Relaxed point defects in MgGa2SiN4 (I-42m)

Each is one defect in a periodic cell, named by the atoms that it adds and removes. Nearby atoms may have rearranged, and its site needn't be the most stable one. Unless it was free, the lattice is the bulk crystal's, which may come from another functional.

Sb in place of one Si atom (Ga20Mg10N40SbSi9, charge -1), loosely relaxed in r2SCAN:
80
Lattice="-4.538 0 8.5054 -9.076 4.538 0 -6.807 -6.807 -4.2527" pbc="T T T"
Mg -15.898 -2.26 -4.157
N -8.105 -5.521 -3.212
N -10.101 -3.528 -3.232
Ga -6.803 -4.439 -2.264
Ga -13.526 -2.271 -2.281
Ga -11.351 -4.546 -2.143
Ga -9.089 -2.262 -2.142
Ga -11.342 0.006 -2.14
N -14.709 -1.104 -1.441
N -10.36 -5.81 -1.03
N -12.35 -3.263 -1.048
N -7.809 -3.268 -1.042
N -10.344 -1.262 -1.03
N -5.797 -1.264 -1.019
N -7.815 1.234 -1.025
N -12.339 1.271 -1.019
Mg -9.151 -4.485 -0.026
Si -11.355 -2.253 -0.003
Si -6.806 -2.267 -0.005
Mg -13.645 -0.019 -0.01
Mg -9.087 -0.006 0.006
Si -6.81 2.227 -0.005
Si -11.336 2.268 0.011
Mg -4.537 -0.047 0.054
Sb -15.628 -2.009 0.194
N -10.373 -3.252 1.039
N -5.799 -3.238 1.028
N -7.82 -1.267 1.011
N -12.326 -1.245 1.027
N -5.805 1.237 1.027
N -10.325 1.272 1.03
N -7.797 3.233 1.002
N -3.253 -1.28 1.054
N -14.724 -3.584 1.196
N -17.204 -1.114 1.209
Ga -13.611 -2.254 2.132
Ga -9.078 -2.264 2.127
Ga -4.531 -2.272 2.142
Ga -15.876 0.008 2.136
Ga -11.338 0.02 2.127
Ga -6.812 -0.024 2.126
Ga -2.255 0.007 2.15
Ga -9.059 2.28 2.142
Ga -11.348 -4.529 2.165
Ga -18.264 -2.276 2.222
N -17.161 -3.568 3.236
N -8.059 -3.483 3.236
N -10.068 -0.978 3.217
N -5.54 -1.005 3.241
N -8.061 0.992 3.22
N -10.053 3.551 3.231
N -10.138 -5.523 3.332
N -12.607 -3.529 3.274
N -14.601 -0.989 3.272
N -12.595 1.016 3.25
Si -9.061 -4.494 4.242
Mg -15.863 -2.277 4.193
Mg -11.345 -2.222 4.217
Mg -6.741 2.199 4.226
Si -13.63 -4.541 4.264
Mg -6.8 -2.256 4.274
Si -13.607 0.013 4.27
Si -9.065 0.004 4.256
Si -4.529 -0.01 4.27
Mg -11.314 2.291 4.275
N -10.048 -3.425 5.21
N -17.066 -0.972 5.181
N -12.608 -1.003 5.282
N -8.05 -0.976 5.292
N -14.608 1.021 5.291
N -10.093 0.975 5.281
N -5.509 0.989 5.308
N -12.621 3.509 5.293
Ga -9.058 -2.249 6.38
Ga -11.348 -0.02 6.379
Ga -6.791 0.01 6.411
Ga -9.084 2.153 6.449
Ga -13.617 2.263 6.4
N -5.785 -1.258 7.513
N -7.817 1.197 7.568

Sb in place of one Si atom (Ga20Mg10N40SbSi9, atomic moments summing to 0.7 μB), loosely relaxed in r2SCAN:
80
Lattice="-4.538 0 8.5054 -9.076 4.538 0 -6.807 -6.807 -4.2527" pbc="T T T"
N -8.084 -5.542 -3.221
N -10.089 -3.535 -3.238
Ga -6.814 -4.472 -2.198
Ga -13.549 -2.277 -2.214
Ga -11.342 -0.005 -2.151
Ga -11.347 -4.547 -2.145
Ga -9.088 -2.269 -2.145
N -14.73 -1.128 -1.207
N -12.339 1.27 -1.064
N -10.346 -5.811 -1.033
N -12.348 -3.278 -1.043
N -7.822 -3.271 -1.037
N -10.354 -1.277 -1.042
N -5.813 -1.278 -1.033
N -7.809 1.247 -1.029
Mg -9.13 -4.493 -0.016
Sb -15.89 -2.258 0.008
Si -11.358 -2.266 -0.009
Si -6.813 -2.277 -0.009
Mg -13.578 0.043 -0.002
Mg -9.076 -0.034 -0.035
Mg -4.557 -0.029 -0.006
Si -6.806 2.243 -0.005
Si -11.345 2.257 -0.031
Mg -9.092 4.535 0.038
N -10.366 -3.254 1.036
N -5.807 -3.274 1.021
N -12.356 -1.259 1.017
N -7.814 -1.273 1.014
N -3.302 -1.295 0.976
N -10.347 1.221 0.959
N -5.804 1.243 1.019
N -7.805 3.253 1.006
N -14.724 -3.433 1.177
N -17.057 -1.105 1.206
Ga -9.07 2.192 2.05
Ga -11.346 -4.532 2.149
Ga -9.083 -2.255 2.129
Ga -4.537 -2.273 2.122
Ga -11.341 0.006 2.11
Ga -6.803 -0.024 2.121
Ga -2.332 -0.01 2.06
Ga -18.22 -2.274 2.21
Ga -13.553 -2.26 2.181
Ga -15.881 0.07 2.194
N -10.216 3.375 3.062
N -17.151 -3.552 3.241
N -14.609 -0.997 3.232
N -10.079 -0.98 3.222
N -5.531 -1.009 3.234
N -12.615 0.993 3.215
N -8.063 0.996 3.216
N -10.117 -5.527 3.289
N -12.584 -3.533 3.279
N -8.076 -3.475 3.265
Mg -15.867 -2.274 4.214
Mg -11.329 -2.239 4.248
Mg -6.754 2.218 4.229
Si -13.614 -4.541 4.262
Si -9.074 -4.51 4.252
Mg -6.799 -2.242 4.285
Si -13.611 0.004 4.252
Si -9.071 0.008 4.251
Si -4.526 -0.008 4.26
Mg -11.381 2.225 4.272
N -10.069 -3.484 5.247
N -17.109 -0.993 5.213
N -12.612 -1.003 5.271
N -8.065 -0.976 5.285
N -14.608 1.01 5.273
N -10.08 0.998 5.284
N -5.517 0.994 5.291
N -12.604 3.526 5.289
Ga -9.07 -2.255 6.367
Ga -11.348 -0.015 6.376
Ga -6.794 0.007 6.393
Ga -9.077 2.201 6.441
Ga -13.614 2.263 6.389
N -5.792 -1.263 7.486
N -7.804 1.228 7.53

Sb in place of one Si atom (Ga38Mg19N76SbSi18, charge +1), relaxed in r2SCAN:
152
Lattice="-2.269 11.345 -4.2527 9.076 0 8.5054 9.076 4.538 -8.5054" pbc="T T T"
Ga 6.818 13.543 -10.713
N 5.688 14.759 -9.664
N 7.813 12.351 -9.542
Mg 9.076 9.1 -8.537
Si 6.81 11.346 -8.511
Mg 4.491 13.561 -8.493
Mg 9.125 13.561 -8.521
N 7.81 5.807 -7.494
N 5.802 7.817 -7.482
N 10.351 7.844 -7.523
N 3.277 10.339 -7.48
N 7.814 10.347 -7.486
N 10.345 12.332 -7.465
N 5.809 12.351 -7.478
Ga 6.743 4.549 -6.453
Ga 9.065 6.881 -6.458
Ga 4.532 6.817 -6.382
Ga 6.803 9.087 -6.386
Ga 11.344 9.082 -6.383
Ga 4.539 11.336 -6.375
Ga 9.079 11.331 -6.365
Ga 11.345 13.604 -6.37
Ga 6.8 13.539 -6.3
N 10.197 5.662 -5.415
N 5.549 5.544 -5.283
N 3.536 8.075 -5.271
N 8.07 8.068 -5.281
N 12.618 8.079 -5.292
N 1.006 10.083 -5.28
N 5.545 10.08 -5.27
N 10.078 10.065 -5.266
N 3.544 12.615 -5.288
N 12.599 12.596 -5.278
N 8.08 12.572 -5.231
N 10.098 14.596 -5.238
Si 4.543 4.54 -4.253
Mg 2.273 6.805 -4.256
Mg 6.754 6.86 -4.261
Si 0.008 9.071 -4.267
Si 13.615 9.075 -4.257
Mg 2.287 11.347 -4.281
Si 13.603 13.601 -4.269
Sb 9.076 4.54 -4.248
Si 13.607 4.538 -4.247
Mg 11.392 6.855 -4.236
Si 4.533 9.083 -4.246
Si 9.073 9.068 -4.243
Mg 6.805 11.318 -4.216
Mg 11.339 11.336 -4.247
Si 9.08 13.596 -4.224
N 14.609 12.576 -3.27
N 12.587 14.597 -3.251
N 5.554 3.538 -3.226
N 3.545 5.547 -3.232
N 12.6 5.54 -3.216
N 1.009 8.075 -3.236
N 5.527 8.088 -3.207
N 10.077 8.061 -3.216
N 14.616 8.071 -3.231
N -1.003 10.08 -3.244
N 3.529 10.09 -3.23
N 8.073 10.058 -3.209
N 12.604 10.069 -3.231
N 5.539 12.604 -3.223
N 10.079 12.591 -3.209
N 10.199 3.412 -3.092
N 7.951 5.664 -3.086
Ga 0.069 11.337 -2.207
Ga 4.535 2.267 -2.128
Ga 2.272 4.543 -2.139
Ga 15.875 4.542 -2.124
Ga 0.008 6.802 -2.146
Ga 4.527 6.813 -2.113
Ga 13.617 6.816 -2.121
Ga 2.276 9.075 -2.132
Ga 6.796 9.082 -2.1
Ga 11.345 9.082 -2.114
Ga 15.881 9.08 -2.134
Ga 4.53 11.346 -2.116
Ga 9.07 11.332 -2.109
Ga 13.611 11.332 -2.138
Ga 11.338 13.602 -2.123
Ga 6.737 4.528 -2.043
Ga 11.409 4.545 -2.044
Ga 9.082 6.878 -2.037
N 1.263 1.272 -1.026
N 3.28 3.283 -1.04
N 7.815 3.27 -1.01
N 1.271 5.813 -1.039
N 5.772 5.817 -0.98
N 10.34 5.803 -1.005
N 14.872 5.807 -1.019
N 3.267 7.82 -1.015
N 7.796 7.84 -0.972
N 12.35 7.812 -1.018
N 16.882 7.819 -1.026
N 1.257 10.344 -1.029
N 5.791 10.347 -1.01
N 10.333 10.329 -1.009
N 14.88 10.346 -1.026
N 7.807 12.345 -1.016
N 12.339 12.327 -1.034
Si 2.276 2.282 -0.025
Si 6.805 2.26 0.009
Mg 4.518 4.535 0.023
Mg 9.077 4.535 0.021
Mg 13.613 4.537 0.005
Si 2.27 6.805 0.001
Si 6.795 6.815 0.031
Si 11.352 6.813 0.014
Si 15.876 6.818 -0.009
Mg 4.531 9.079 0.015
Mg 9.071 9.094 0.042
Mg 13.616 9.081 -0.002
Si 6.799 11.35 0.011
Si 11.341 11.336 0.004
N 3.301 1.279 0.98
N 5.803 3.27 1.02
N 10.343 3.266 1.034
N 3.267 5.804 1.027
N 7.809 5.802 1.03
N 12.353 5.802 1.028
N 5.793 7.818 1.045
N 10.345 7.812 1.031
N 3.259 10.342 1.031
N 7.8 10.353 1.041
N 10.343 12.348 1.023
Ga 4.542 2.27 2.119
Ga 9.075 2.263 2.133
Ga 6.807 4.53 2.125
Ga 11.348 4.534 2.132
Ga 4.531 6.802 2.131
Ga 9.08 6.803 2.128
Ga 6.802 9.081 2.136
Ga 11.35 9.078 2.13
Ga 9.074 11.351 2.128
N 5.53 1.005 3.235
N 8.07 3.53 3.228
N 12.618 3.533 3.234
N 5.54 5.532 3.221
N 10.083 5.539 3.23
N 8.074 8.07 3.226
N 5.531 10.082 3.233
Si 9.077 4.533 4.249
Mg 6.81 6.784 4.221
Mg 6.805 11.347 4.236
Mg 6.803 2.27 4.252
Mg 11.345 2.267 4.253
N 8.062 1.01 5.283
N 10.081 3.534 5.274
N 8.072 5.541 5.27
Ga 9.072 2.274 6.376

Sb in place of one Si atom (Ga20Mg10N40SbSi9, charge +1), loosely relaxed in HSE06:
80
Lattice="-4.538 0 8.5054 -9.076 4.538 0 -6.807 -6.807 -4.2527" pbc="T T T"
N -8.079 -5.542 -3.213
N -10.085 -3.537 -3.23
Ga -6.818 -4.47 -2.193
Ga -13.548 -2.281 -2.205
Ga -11.348 -4.544 -2.141
Ga -9.086 -2.267 -2.14
Ga -11.338 0.002 -2.146
N -14.773 -1.165 -1.156
N -12.335 1.276 -1.062
N -10.341 -5.811 -1.033
N -12.353 -3.275 -1.038
N -7.817 -3.275 -1.035
N -10.357 -1.279 -1.043
N -5.814 -1.281 -1.037
N -7.806 1.258 -1.031
Mg -9.128 -4.492 -0.013
Sb -15.884 -2.272 -0.002
Si -11.356 -2.267 -0.006
Si -6.814 -2.275 -0.007
Mg -13.57 0.05 -0.002
Mg -9.077 -0.028 -0.032
Mg -4.556 -0.027 -0.008
Mg -0.013 0 0.022
Si -11.343 2.262 -0.025
Si -6.806 2.251 -0.004
N -10.364 -3.256 1.039
N -5.81 -3.279 1.021
N -12.362 -1.267 1.021
N -7.812 -1.273 1.02
N -3.293 -1.291 0.994
N -10.349 1.234 0.981
N -5.805 1.253 1.023
N -7.806 3.261 1.017
N -14.771 -3.385 1.149
N -16.996 -1.163 1.148
Ga -11.344 -4.536 2.142
Ga -9.083 -2.254 2.128
Ga -4.541 -2.274 2.122
Ga -11.343 0.001 2.112
Ga -6.804 -0.017 2.119
Ga -2.337 0 2.059
Ga -9.066 2.196 2.05
Ga -18.216 -2.282 2.198
Ga -13.55 -2.257 2.189
Ga -15.875 0.067 2.189
N -10.183 3.42 3.099
N -17.149 -3.547 3.23
N -8.08 -3.498 3.244
N -14.613 -0.999 3.221
N -10.077 -0.979 3.219
N -5.53 -1.003 3.226
N -12.621 0.987 3.207
N -8.07 1.004 3.215
N -10.097 -5.53 3.262
N -12.591 -3.541 3.262
Mg -15.868 -2.272 4.228
Mg -6.757 2.217 4.238
Si -13.614 -4.54 4.265
Si -9.073 -4.518 4.252
Mg -11.326 -2.245 4.25
Mg -6.805 -2.246 4.274
Si -13.613 0.003 4.252
Si -9.073 0.01 4.252
Si -4.529 -0.006 4.257
Mg -11.389 2.218 4.263
N -17.123 -0.994 5.237
N -10.068 -3.504 5.261
N -12.615 -1.003 5.273
N -8.07 -0.979 5.283
N -14.609 1.008 5.272
N -10.079 1.006 5.285
N -5.519 0.991 5.295
N -12.6 3.53 5.284
Ga -9.069 -2.255 6.367
Ga -11.35 -0.013 6.378
Ga -6.796 -0.001 6.389
Ga -9.084 2.198 6.445
Ga -13.615 2.263 6.384
N -5.794 -1.267 7.481
N -7.798 1.24 7.514

Sb in place of one Si atom (Ga20Mg10N40SbSi9, charge -1), relaxed in HSE06:
80
Lattice="-4.538 0 8.5054 -9.076 4.538 0 -6.807 -6.807 -4.2527" pbc="T T T"
Mg -15.897 -2.26 -4.157
N -8.11 -5.52 -3.21
N -10.1 -3.53 -3.227
Ga -6.803 -4.443 -2.266
Ga -13.527 -2.27 -2.282
Ga -11.351 -4.546 -2.139
Ga -9.089 -2.261 -2.14
Ga -11.341 0.006 -2.14
N -14.727 -1.123 -1.444
N -10.36 -5.812 -1.032
N -12.349 -3.26 -1.048
N -7.807 -3.267 -1.044
N -10.347 -1.265 -1.032
N -5.799 -1.268 -1.022
N -7.811 1.238 -1.03
N -12.336 1.274 -1.023
Mg -9.145 -4.491 -0.02
Si -11.354 -2.255 -0.001
Si -6.807 -2.267 -0.004
Mg -13.648 -0.024 -0.015
Mg -9.087 -0.005 0.004
Si -6.809 2.229 -0.006
Si -11.337 2.269 0.013
Mg -4.535 -0.047 0.05
Sb -15.632 -2.014 0.186
N -10.373 -3.253 1.043
N -5.802 -3.238 1.031
N -12.326 -1.251 1.031
N -7.82 -1.268 1.014
N -5.806 1.239 1.03
N -10.328 1.274 1.034
N -7.794 3.229 1.005
N -3.253 -1.281 1.059
N -14.738 -3.563 1.192
N -17.183 -1.128 1.204
Ga -13.608 -2.257 2.136
Ga -9.079 -2.263 2.128
Ga -4.531 -2.275 2.141
Ga -15.878 0.013 2.14
Ga -11.339 0.019 2.124
Ga -6.812 -0.023 2.124
Ga -9.06 2.282 2.144
Ga -11.348 -4.531 2.167
Ga -18.261 -2.272 2.218
Ga -2.252 0.006 2.153
N -17.163 -3.569 3.23
N -8.064 -3.484 3.235
N -10.065 -0.974 3.215
N -5.536 -1.001 3.237
N -12.597 1.012 3.246
N -8.063 0.991 3.217
N -10.044 3.559 3.233
N -10.134 -5.521 3.328
N -12.606 -3.532 3.273
N -14.599 -0.987 3.265
Si -9.061 -4.495 4.246
Mg -15.862 -2.277 4.193
Mg -11.344 -2.221 4.218
Mg -6.747 2.204 4.233
Si -13.631 -4.54 4.265
Mg -6.8 -2.255 4.271
Si -13.608 0.013 4.27
Si -9.064 0.005 4.257
Si -4.529 -0.008 4.27
Mg -11.313 2.293 4.272
N -10.048 -3.427 5.214
N -17.066 -0.97 5.186
N -12.611 -1.001 5.286
N -8.052 -0.975 5.294
N -14.606 1.02 5.294
N -10.091 0.975 5.285
N -5.509 0.988 5.31
N -12.623 3.512 5.296
Ga -9.059 -2.25 6.379
Ga -11.347 -0.02 6.38
Ga -6.792 0.01 6.412
Ga -9.082 2.157 6.445
Ga -13.617 2.265 6.4
N -5.789 -1.261 7.509
N -7.814 1.202 7.562

Sb in place of one Si atom (Ga20Mg10N40SbSi9, atomic moments summing to 0.6 μB), loosely relaxed in HSE06:
80
Lattice="-4.538 0 8.5054 -9.076 4.538 0 -6.807 -6.807 -4.2527" pbc="T T T"
N -8.087 -5.54 -3.216
N -10.09 -3.536 -3.234
Ga -6.809 -4.479 -2.195
Ga -13.546 -2.276 -2.218
Ga -11.341 -0.003 -2.152
Ga -11.348 -4.547 -2.144
Ga -9.086 -2.269 -2.146
N -14.732 -1.142 -1.211
N -12.335 1.275 -1.066
N -10.347 -5.816 -1.04
N -12.345 -3.275 -1.046
N -7.818 -3.27 -1.041
N -10.358 -1.282 -1.047
N -5.816 -1.284 -1.035
N -7.804 1.251 -1.032
Mg -9.128 -4.496 -0.014
Si -11.359 -2.266 -0.005
Si -6.816 -2.279 -0.006
Sb -15.894 -2.245 0.011
Mg -13.58 0.039 -0.008
Mg -9.077 -0.035 -0.04
Mg -4.557 -0.031 -0.009
Si -6.803 2.244 -0.004
Si -11.345 2.258 -0.027
Mg -9.094 4.533 0.042
N -10.367 -3.255 1.04
N -5.809 -3.274 1.024
N -12.358 -1.263 1.023
N -7.816 -1.275 1.017
N -3.303 -1.297 0.981
N -10.346 1.221 0.961
N -5.804 1.243 1.022
N -7.802 3.249 1.009
N -14.736 -3.423 1.167
N -17.058 -1.107 1.214
Ga -11.346 -4.535 2.149
Ga -9.084 -2.256 2.13
Ga -4.538 -2.275 2.121
Ga -11.341 0.005 2.107
Ga -6.802 -0.025 2.119
Ga -2.327 -0.014 2.062
Ga -9.073 2.197 2.05
Ga -18.221 -2.269 2.212
Ga -13.558 -2.268 2.179
Ga -15.887 0.069 2.195
N -10.201 3.386 3.067
N -17.152 -3.557 3.233
N -14.604 -0.992 3.226
N -10.075 -0.974 3.219
N -5.527 -1.005 3.23
N -12.617 0.989 3.212
N -8.066 0.994 3.208
N -10.118 -5.525 3.292
N -12.585 -3.537 3.276
N -8.08 -3.475 3.266
Mg -15.866 -2.274 4.208
Mg -11.328 -2.238 4.246
Mg -6.757 2.22 4.23
Si -13.614 -4.54 4.265
Si -9.075 -4.51 4.256
Mg -6.8 -2.24 4.283
Si -13.612 0.005 4.253
Si -9.069 0.012 4.253
Si -4.525 -0.007 4.262
Mg -11.378 2.228 4.266
N -17.106 -0.992 5.214
N -10.07 -3.485 5.252
N -12.613 -1.001 5.273
N -8.066 -0.974 5.288
N -14.607 1.011 5.277
N -10.08 0.997 5.288
N -5.517 0.991 5.294
N -12.604 3.528 5.293
Ga -9.069 -2.256 6.365
Ga -11.347 -0.016 6.376
Ga -6.796 0.009 6.395
Ga -9.071 2.204 6.436
Ga -13.612 2.263 6.388
N -5.795 -1.268 7.481
N -7.802 1.232 7.53

One N vacancy (Ga20Mg10N39Si10, atomic moments summing to 0.6 μB), loosely relaxed in r2SCAN:
79
Lattice="-4.538 0 8.5054 -9.076 4.538 0 -6.807 -6.807 -4.2527" pbc="T T T"
N -8.053 -5.532 -3.223
N -10.078 -3.534 -3.23
Ga -11.337 -4.539 -2.124
Ga -6.773 -4.49 -2.113
Ga -9.09 -2.255 -2.132
Ga -11.359 0.006 -2.119
Ga -13.721 -2.285 -1.994
N -10.326 -5.808 -1.021
N -12.332 -3.297 -1.01
N -7.837 -3.227 -1.025
N -10.355 -1.258 -1.021
N -5.799 -1.257 -1.02
N -12.36 1.279 -1.031
N -7.811 1.272 -1.011
Mg -13.655 -0.007 -0.079
Mg -9.048 -4.539 -0.015
Si -15.804 -2.377 -0.008
Si -11.348 -2.275 -0.002
Si -6.81 -2.26 -0.005
Mg -9.075 -0.009 0
Mg -4.537 -0.006 0.02
Si -11.347 2.272 -0.006
Si -6.81 2.282 0.013
N -10.334 -3.27 1.024
N -5.799 -3.287 1.002
N -16.802 -1.282 0.959
N -12.39 -1.266 0.996
N -7.803 -1.264 1.035
N -3.262 -1.267 1.031
N -10.352 1.253 1.01
N -5.804 1.272 1.03
N -7.826 3.283 1.032
N -14.862 -3.343 1.086
Ga -11.336 -4.541 2.118
Ga -18.118 -2.277 2.098
Ga -13.62 -2.281 2.145
Ga -9.07 -2.273 2.131
Ga -4.534 -2.278 2.115
Ga -15.862 -0.012 2.119
Ga -11.366 -0.005 2.105
Ga -6.802 0 2.131
Ga -2.253 0.01 2.119
Ga -9.075 2.245 2.101
N -10.051 -5.546 3.198
N -8.051 -3.553 3.222
N -17.148 -3.529 3.24
N -12.601 -3.54 3.228
N -10.086 -0.993 3.212
N -5.532 -1.009 3.223
N -12.618 0.997 3.224
N -8.072 1.003 3.224
N -10.054 3.528 3.2
N -14.631 -1.018 3.251
Mg -11.332 -6.792 4.242
Mg -6.803 -2.268 4.249
Mg -11.36 -2.247 4.238
Si -9.08 0.003 4.245
Si -4.525 -0.007 4.248
Mg -11.337 2.261 4.237
Si -13.604 -4.538 4.259
Si -9.08 -4.534 4.251
Mg -15.918 -2.266 4.306
Si -13.622 0.001 4.256
Mg -6.796 2.25 4.258
N -10.077 -3.48 5.215
N -17.215 -1.009 5.344
N -12.615 -0.992 5.28
N -8.068 -0.996 5.264
N -14.624 1.005 5.28
N -10.083 1.003 5.278
N -5.53 0.99 5.278
N -12.591 3.525 5.266
Ga -9.081 -2.254 6.362
Ga -11.348 0.005 6.386
Ga -6.804 -0.002 6.38
Ga -9.085 2.235 6.424
Ga -13.609 2.269 6.382
N -5.798 -1.265 7.481
N -7.803 1.243 7.507

One N vacancy (Ga20Mg10N39Si10, charge +3), relaxed in HSE06:
79
Lattice="-4.538 0 8.5054 -9.076 4.538 0 -6.807 -6.807 -4.2527" pbc="T T T"
N -8.078 -5.542 -3.227
N -10.086 -3.54 -3.229
Ga -7.027 -4.255 -2.361
Ga -13.337 -2.492 -2.363
Ga -11.312 -4.593 -2.136
Ga -9.125 -2.229 -2.142
Ga -11.319 0.029 -2.121
N -10.328 -5.817 -1.013
N -12.336 -3.299 -1.015
N -7.84 -3.26 -1.016
N -10.362 -1.26 -1.026
N -5.809 -1.28 -1.036
N -12.312 1.307 -1.047
N -7.811 1.253 -1.039
Mg -9.101 -4.532 0.013
Si -11.334 -2.269 0.006
Si -6.808 -2.255 0.001
Mg -9.069 -0.01 0.001
Mg -4.544 -0.03 0.009
Mg -0.01 0.001 -0.002
Si -6.808 2.225 -0.021
Si -11.311 2.297 0.003
Mg -13.439 0.177 0.137
Si -16.132 -2.523 0.292
N -10.349 -3.266 1.037
N -5.817 -3.294 1.006
N -12.371 -1.277 1.009
N -7.805 -1.274 1.03
N -3.257 -1.268 1.04
N -10.328 1.275 1.028
N -5.802 1.261 1.024
N -7.814 3.265 1.017
N -14.862 -3.288 1.059
N -16.897 -1.253 1.058
Ga -11.353 -4.537 2.119
Ga -9.068 -2.267 2.123
Ga -4.541 -2.252 2.141
Ga -11.317 0.004 2.124
Ga -6.803 -0.012 2.128
Ga -2.293 0.012 2.125
Ga -9.047 2.229 2.122
Ga -18.23 -2.294 2.188
Ga -13.593 -2.253 2.158
Ga -15.872 0.025 2.161
N -10.093 -5.535 3.244
N -17.15 -3.542 3.235
N -12.61 -3.538 3.239
N -8.08 -3.543 3.239
N -14.609 -0.992 3.215
N -10.056 -0.989 3.21
N -5.533 -0.999 3.227
N -12.619 0.983 3.192
N -8.061 1.003 3.227
N -10.024 3.577 3.203
Si -13.641 -4.535 4.229
Si -9.084 -4.542 4.245
Mg -15.834 -2.269 4.195
Mg -11.333 -2.211 4.194
Si -13.611 0.006 4.25
Mg -11.385 2.221 4.234
Mg -6.806 -2.26 4.256
Si -9.064 0.004 4.252
Si -4.537 -0.005 4.262
Mg -6.798 2.236 4.262
N -10.071 -3.536 5.303
N -17.153 -0.997 5.3
N -12.615 -1.012 5.269
N -8.069 -0.996 5.277
N -14.614 1.004 5.268
N -10.086 1.007 5.269
N -5.531 0.997 5.288
N -12.594 3.523 5.272
Ga -9.056 -2.233 6.384
Ga -11.353 -0.015 6.37
Ga -6.792 -0.013 6.371
Ga -9.099 2.18 6.437
Ga -13.615 2.259 6.372
N -5.781 -1.259 7.475
N -7.806 1.239 7.487

One N vacancy (Ga20Mg10N39Si10, charge +2, atomic moments summing to 0.4 μB), relaxed in HSE06:
79
Lattice="-4.538 0 8.5054 -9.076 4.538 0 -6.807 -6.807 -4.2527" pbc="T T T"
N -8.071 -5.551 -3.223
N -10.08 -3.545 -3.221
Ga -6.924 -4.39 -2.254
Ga -13.467 -2.39 -2.25
Ga -11.33 -4.571 -2.132
Ga -9.101 -2.253 -2.134
Ga -11.323 0.015 -2.119
N -10.336 -5.816 -1.019
N -12.344 -3.288 -1.016
N -7.822 -3.276 -1.017
N -10.353 -1.272 -1.024
N -5.806 -1.284 -1.029
N -12.329 1.281 -1.035
N -7.806 1.26 -1.026
Mg -9.094 -4.539 0.01
Si -11.34 -2.272 0.007
Si -6.804 -2.27 0.004
Mg -9.068 -0.014 0.002
Mg -4.542 -0.023 0.008
Mg -0.008 -0.008 -0.005
Mg -13.54 0.067 0.031
Si -6.801 2.243 -0.006
Si -11.327 2.276 0.005
Si -16.027 -2.425 0.174
N -14.866 -3.288 1.048
N -10.348 -3.272 1.034
N -5.804 -3.301 1.008
N -16.887 -1.26 1.044
N -12.371 -1.275 1.01
N -7.804 -1.281 1.031
N -3.263 -1.274 1.036
N -10.333 1.263 1.028
N -5.803 1.258 1.03
N -7.815 3.267 1.027
Ga -11.349 -4.543 2.121
Ga -9.072 -2.272 2.127
Ga -4.535 -2.275 2.132
Ga -11.336 -0.004 2.121
Ga -6.802 -0.016 2.129
Ga -2.289 0.002 2.123
Ga -9.058 2.232 2.121
Ga -18.196 -2.292 2.164
Ga -13.599 -2.262 2.152
Ga -15.869 0.011 2.153
N -10.084 -5.543 3.236
N -17.146 -3.542 3.232
N -12.608 -3.542 3.235
N -8.075 -3.547 3.235
N -14.613 -1.004 3.228
N -10.069 -1 3.218
N -5.53 -1.009 3.225
N -12.615 0.981 3.212
N -8.067 0.994 3.226
N -10.045 3.555 3.207
Si -13.625 -4.537 4.245
Si -9.078 -4.545 4.246
Mg -15.856 -2.277 4.233
Mg -11.338 -2.243 4.228
Mg -11.366 2.235 4.244
Mg -6.803 -2.268 4.255
Si -13.611 -0.003 4.258
Si -9.071 -0.003 4.253
Si -4.535 -0.01 4.259
Mg -6.8 2.239 4.258
N -10.071 -3.543 5.295
N -17.15 -1.001 5.295
N -12.611 -1.013 5.28
N -8.071 -1.005 5.277
N -14.614 0.999 5.277
N -10.081 1.001 5.277
N -5.534 0.992 5.285
N -12.597 3.522 5.276
Ga -9.059 -2.25 6.385
Ga -11.348 -0.013 6.38
Ga -6.799 -0.014 6.376
Ga -9.089 2.207 6.42
Ga -13.613 2.258 6.378
N -5.794 -1.272 7.477
N -7.803 1.245 7.49

One N vacancy (Ga20Mg10N39Si10, charge +1), relaxed in HSE06:
79
Lattice="-4.538 0 8.5054 -9.076 4.538 0 -6.807 -6.807 -4.2527" pbc="T T T"
N -8.06 -5.544 -3.219
N -10.076 -3.541 -3.218
Ga -11.348 -4.542 -2.128
Ga -6.814 -4.53 -2.144
Ga -13.609 -2.275 -2.14
Ga -9.074 -2.27 -2.128
Ga -11.332 0.006 -2.123
N -10.343 -5.807 -1.028
N -12.363 -3.262 -1.026
N -7.797 -3.289 -1.024
N -10.343 -1.274 -1.028
N -5.803 -1.275 -1.027
N -12.339 1.272 -1.031
N -7.803 1.275 -1.022
Mg -9.085 -4.535 -0.003
Si -15.93 -2.321 0.049
Si -11.348 -2.266 -0.001
Si -6.801 -2.275 0
Mg -13.591 0.018 -0.014
Mg -9.069 -0.007 -0.004
Mg -4.541 -0.006 0.004
Si -11.338 2.272 0.001
Si -6.803 2.272 0.004
N -14.872 -3.266 1.021
N -10.349 -3.268 1.023
N -5.796 -3.296 1.01
N -16.873 -1.257 1.017
N -12.369 -1.264 1.01
N -7.804 -1.279 1.025
N -3.268 -1.27 1.03
N -10.339 1.263 1.024
N -5.807 1.269 1.029
N -7.816 3.285 1.035
Ga -11.347 -4.538 2.119
Ga -18.164 -2.276 2.136
Ga -13.607 -2.263 2.14
Ga -9.076 -2.27 2.124
Ga -4.533 -2.277 2.126
Ga -15.872 0.005 2.139
Ga -11.344 -0.003 2.121
Ga -6.804 -0.009 2.124
Ga -2.281 0.005 2.116
Ga -9.069 2.252 2.116
N -10.074 -5.538 3.222
N -17.144 -3.534 3.226
N -12.608 -3.537 3.229
N -8.074 -3.543 3.228
N -14.616 -1.005 3.234
N -10.076 -1.002 3.223
N -5.532 -1.006 3.221
N -12.611 0.99 3.222
N -8.074 0.997 3.22
N -10.057 3.554 3.208
Mg -11.349 2.257 4.244
Mg -6.805 2.256 4.248
Si -13.611 -4.534 4.256
Si -9.075 -4.541 4.251
Mg -15.877 -2.273 4.262
Mg -11.342 -2.265 4.256
Mg -6.804 -2.268 4.252
Si -13.611 -0.002 4.26
Si -9.075 0 4.252
Si -4.536 -0.003 4.253
N -10.075 -3.548 5.293
N -17.157 -1.003 5.295
N -12.608 -1.005 5.285
N -8.074 -1.004 5.275
N -14.615 1.002 5.279
N -10.078 1.007 5.279
N -5.54 0.998 5.279
N -12.601 3.532 5.274
Ga -9.067 -2.26 6.379
Ga -11.344 -0.001 6.383
Ga -6.807 -0.003 6.376
Ga -9.076 2.247 6.396
Ga -13.611 2.266 6.377
N -5.803 -1.271 7.473
N -7.804 1.262 7.488
Mg -4.542 -0.002 8.491
